Relaxed structures: I4/mmm Y2BiO2(001) on I-4 Cu2ZnSnSe4(100)

4 cells of Y2BiO2(001) on 1 of Cu2ZnSnSe4(100), with [1-10] along [010]; the film is strained by +4.2% and +3.9% in the plane and −2.5% along its normal. The learned potential PET-MAD placed the film on the substrate, for up to three pairs of terminations. DFT then relaxed up to 6 Å on each side of the interface, with the rest of the substrate held and the rest of the film rigid, and the same atoms of each slab alone.

The strained slab of I4/mmm Y2BiO2(001) alone (8 Bi, 16 O and 16 Y atoms), relaxed in r2SCAN+rVV10:
40
Lattice="5.6784 0 0 0 11.3305 0 0 0 24" pbc="T T F"
Y 1.089 1.858 6.692
Y 3.928 4.691 6.692
Y 1.088 7.524 6.692
Y 3.928 10.356 6.692
O 2.509 0.443 7.509
O 5.348 0.441 7.509
O 2.508 3.274 7.509
O 5.348 3.275 7.509
O 2.509 6.108 7.509
O 5.348 6.107 7.508
O 2.508 8.939 7.509
O 5.348 8.941 7.509
Y 3.929 1.858 8.708
Y 1.089 4.691 8.708
Y 3.928 7.523 8.707
Y 1.089 10.356 8.709
Bi 1.087 1.858 10.673
Bi 3.927 4.691 10.673
Bi 1.087 7.523 10.673
Bi 3.927 10.356 10.673
Y 3.922 1.858 12.842
Y 1.083 4.69 12.842
Y 3.922 7.523 12.842
Y 1.083 10.355 12.842
O 2.504 0.441 13.871
O 5.342 0.441 13.873
O 2.503 3.273 13.873
O 5.344 3.274 13.871
O 2.504 6.107 13.871
O 5.342 6.106 13.873
O 2.503 8.939 13.873
O 5.344 8.939 13.871
Y 1.084 1.857 14.909
Y 3.923 4.69 14.909
Y 1.084 7.522 14.909
Y 3.923 10.355 14.909
Bi 3.915 1.866 17.34
Bi 1.076 4.699 17.34
Bi 3.915 7.532 17.34
Bi 1.076 10.364 17.34

The interface (8 Bi, 16 Cu, 16 O, 32 Se, 8 Sn, 16 Y and 8 Zn atoms), relaxed in r2SCAN+rVV10:
104
Lattice="5.6784 0 0 0 11.3305 0 0 0 50.4" pbc="T T F"
Se 1.311 4.441 7.602
Se 4.395 1.289 7.679
Sn 0.035 2.936 9.065
Zn 3.072 0.709 9.45
Cu 2.566 5.009 9.391
Cu 0.001 8.505 10.301
Se 1.52 6.89 10.597
Se 4.139 10.083 10.642
Se 1.338 1.431 10.833
Se 4.228 4.235 10.802
Cu 2.819 2.809 12.135
Zn 5.675 5.664 12.142
Cu 5.63 11.252 12.136
Sn 2.82 8.485 12.177
Se 4.205 1.359 13.483
Se 1.518 4.307 13.528
Se 1.321 9.972 13.635
Se 4.312 7.024 13.68
Zn 2.839 0 15.001
Sn 0 2.833 15.001
Cu 2.839 5.665 15.001
Cu 0 8.498 15.001
Se 1.366 7.024 16.323
Se 4.357 9.972 16.367
Se 1.473 1.359 16.519
Se 4.161 4.307 16.474
Cu 0 0 17.84
Cu 2.839 2.833 17.84
Zn 0 5.665 17.84
Sn 2.839 8.498 17.84
Se 4.205 1.359 19.162
Se 1.518 4.307 19.207
Se 1.321 9.972 19.313
Se 4.312 7.024 19.358
Zn 2.839 0 20.68
Sn 0 2.833 20.68
Cu 2.839 5.665 20.68
Cu 0 8.498 20.68
Se 1.366 7.024 22.001
Se 4.357 9.972 22.046
Se 1.473 1.359 22.197
Se 4.161 4.307 22.152
Cu 0 0 23.519
Cu 2.839 2.833 23.519
Zn 0 5.665 23.519
Sn 2.839 8.498 23.519
Se 4.205 1.359 24.84
Se 1.518 4.307 24.885
Se 4.288 6.997 25.017
Se 1.302 9.953 25.006
Zn 2.833 0.014 26.338
Sn 5.593 2.898 26.35
Cu 0.006 8.407 26.349
Cu 2.846 5.674 26.419
Se 4.319 9.917 27.637
Se 1.335 6.969 27.724
Se 1.45 1.44 27.856
Se 4.306 4.459 27.931
Cu 5.198 0.422 28.775
Sn 2.442 8.839 29.125
Cu 2.664 3.144 29.162
Zn 1.009 4.892 29.193
Se 4.177 7.23 30.349
Se 4.013 1.568 30.42
Y 1.113 1.741 31.835
Y 3.921 4.542 31.825
Y 1.103 7.359 31.923
Y 3.946 10.203 31.922
O 2.494 0.26 32.903
O 5.416 0.262 32.893
O 2.517 3.134 32.874
O 5.402 3.154 32.874
O 2.506 5.91 32.906
O 5.391 5.915 32.911
O 2.514 8.8 32.909
O 5.409 8.816 32.927
Y 3.962 1.711 33.853
Y 3.953 7.35 33.882
Y 1.108 4.519 33.974
Y 1.118 10.214 33.997
Bi 1.114 1.701 36.169
Bi 3.953 4.534 36.169
Bi 1.114 7.366 36.169
Bi 3.953 10.199 36.169
Y 3.949 1.701 38.338
Y 1.109 4.533 38.338
Y 3.949 7.366 38.338
Y 1.109 10.198 38.338
O 2.531 0.284 39.367
O 5.369 0.284 39.369
O 2.53 3.116 39.369
O 5.37 3.117 39.367
O 2.531 5.95 39.367
O 5.369 5.949 39.369
O 2.53 8.781 39.369
O 5.37 8.782 39.367
Y 1.11 1.7 40.405
Y 3.95 4.532 40.405
Y 1.11 7.365 40.405
Y 3.95 10.198 40.405
Bi 3.942 1.709 42.836
Bi 1.102 4.542 42.836
Bi 3.942 7.374 42.836
Bi 1.102 10.207 42.836

The interface (8 Bi, 16 Cu, 16 O, 32 Se, 8 Sn, 16 Y and 8 Zn atoms), relaxed in r2SCAN+rVV10:
104
Lattice="5.6784 0 0 0 11.3305 0 0 0 48" pbc="T T F"
Se 0.955 10.595 6.907
Se 4.841 0.908 7.034
Sn 0.591 3.031 8.117
Zn 2.81 0.097 8.419
Cu 0.47 9.152 8.637
Cu 2.75 5.533 9.28
Se 1.232 7.155 9.703
Se 4.369 4.069 9.813
Se 4.255 9.961 9.789
Se 1.506 1.418 9.987
Zn 5.605 5.606 11.232
Cu 5.67 11.322 11.202
Cu 2.875 2.86 11.279
Sn 2.828 8.493 11.29
Se 4.205 1.359 12.581
Se 1.518 4.307 12.626
Se 1.321 9.972 12.733
Se 4.312 7.024 12.777
Zn 2.839 0 14.099
Sn 0 2.833 14.099
Cu 2.839 5.665 14.099
Cu 0 8.498 14.099
Se 1.366 7.024 15.421
Se 4.357 9.972 15.465
Se 1.473 1.359 15.617
Se 4.161 4.307 15.572
Cu 0 0 16.938
Cu 2.839 2.833 16.938
Zn 0 5.665 16.938
Sn 2.839 8.498 16.938
Se 4.205 1.359 18.26
Se 1.518 4.307 18.305
Se 1.321 9.972 18.411
Se 4.312 7.024 18.456
Zn 2.839 0 19.777
Sn 0 2.833 19.777
Cu 2.839 5.665 19.777
Cu 0 8.498 19.777
Se 1.366 7.024 21.099
Se 4.357 9.972 21.144
Se 1.473 1.359 21.295
Se 4.161 4.307 21.25
Cu 0 0 22.617
Cu 2.839 2.833 22.617
Zn 0 5.665 22.617
Sn 2.839 8.498 22.617
Se 4.205 1.359 23.938
Se 1.518 4.307 23.983
Se 4.255 6.974 24.129
Se 1.293 9.925 24.112
Sn 5.67 2.841 25.445
Cu 5.642 8.388 25.45
Zn 2.907 11.282 25.401
Cu 2.795 5.665 25.523
Se 4.326 9.905 26.803
Se 1.525 1.351 26.882
Se 1.269 6.938 26.874
Se 4.219 4.343 26.972
Sn 2.067 9.18 28.035
Cu 2.846 2.884 28.221
Cu 0.25 11.054 28.305
Zn 0.165 5.501 28.535
Bi 4.985 1.873 29.786
Se 1.455 3.898 29.886
Bi 2.177 0.464 30.471
Se 4.41 5.882 30.585
Bi 2.568 7.955 30.641
Bi 5.028 9.943 30.747
Y 2.609 4.405 32.734
Y 5.426 1.421 32.981
Y 5.381 7.287 32.96
Y 2.576 10.051 33.177
O 1.18 2.977 33.769
O 4.004 2.986 33.766
O 1.163 5.778 33.762
O 3.978 5.786 33.883
O 1.149 0.144 34.103
O 3.988 0.161 34.093
O 1.135 8.604 34.058
O 3.986 8.595 34.093
Y 5.432 4.371 34.864
Y 2.577 1.654 34.992
Y 2.553 7.129 35.014
Y 5.41 10.028 35.128
Bi 5.411 1.545 37.123
Bi 2.572 4.377 37.123
Bi 5.411 7.21 37.123
Bi 2.572 10.043 37.123
Y 2.573 1.544 39.084
Y 5.412 4.376 39.084
Y 2.573 7.209 39.084
Y 5.412 10.041 39.084
O 1.157 0.131 40.293
O 3.994 0.126 40.293
O 1.155 2.959 40.293
O 3.996 2.964 40.293
O 1.157 5.796 40.293
O 3.994 5.792 40.293
O 1.155 8.624 40.293
O 3.996 8.629 40.293
Y 5.413 1.545 41.135
Y 2.574 4.378 41.135
Y 5.413 7.21 41.135
Y 2.574 10.043 41.135

The strained slab of I4/mmm Y2BiO2(001) alone (8 Bi, 16 O and 16 Y atoms), relaxed in r2SCAN+rVV10:
40
Lattice="5.6784 0 0 0 11.3305 0 0 0 25.6" pbc="T T F"
Bi 5.377 0.325 7.144
Bi 5.372 8.552 7.173
Bi 2.553 1.43 8.079
Bi 2.548 7.41 8.059
Y 2.581 4.399 10.234
Y 2.584 10.071 10.248
Y 5.426 1.491 10.308
Y 5.428 7.317 10.308
O 1.15 3.011 11.198
O 4.018 3.01 11.192
O 1.151 5.796 11.193
O 4.017 5.797 11.184
O 1.155 0.125 11.306
O 4.014 0.126 11.301
O 1.156 8.681 11.306
O 4.013 8.679 11.3
Y 2.585 1.577 12.279
Y 5.421 4.405 12.306
Y 2.586 7.228 12.278
Y 5.422 10.068 12.4
Bi 5.425 1.568 14.418
Bi 2.586 4.401 14.418
Bi 5.425 7.234 14.418
Bi 2.586 10.066 14.418
Y 2.587 1.567 16.38
Y 5.427 4.4 16.38
Y 2.587 7.232 16.38
Y 5.427 10.065 16.38
O 4.008 0.15 17.589
O 1.171 0.155 17.588
O 1.169 2.982 17.589
O 4.01 2.987 17.588
O 1.171 5.82 17.588
O 4.008 5.815 17.589
O 1.169 8.648 17.589
O 4.01 8.653 17.588
Y 5.427 1.569 18.43
Y 2.588 4.401 18.43
Y 5.427 7.234 18.43
Y 2.588 10.067 18.43
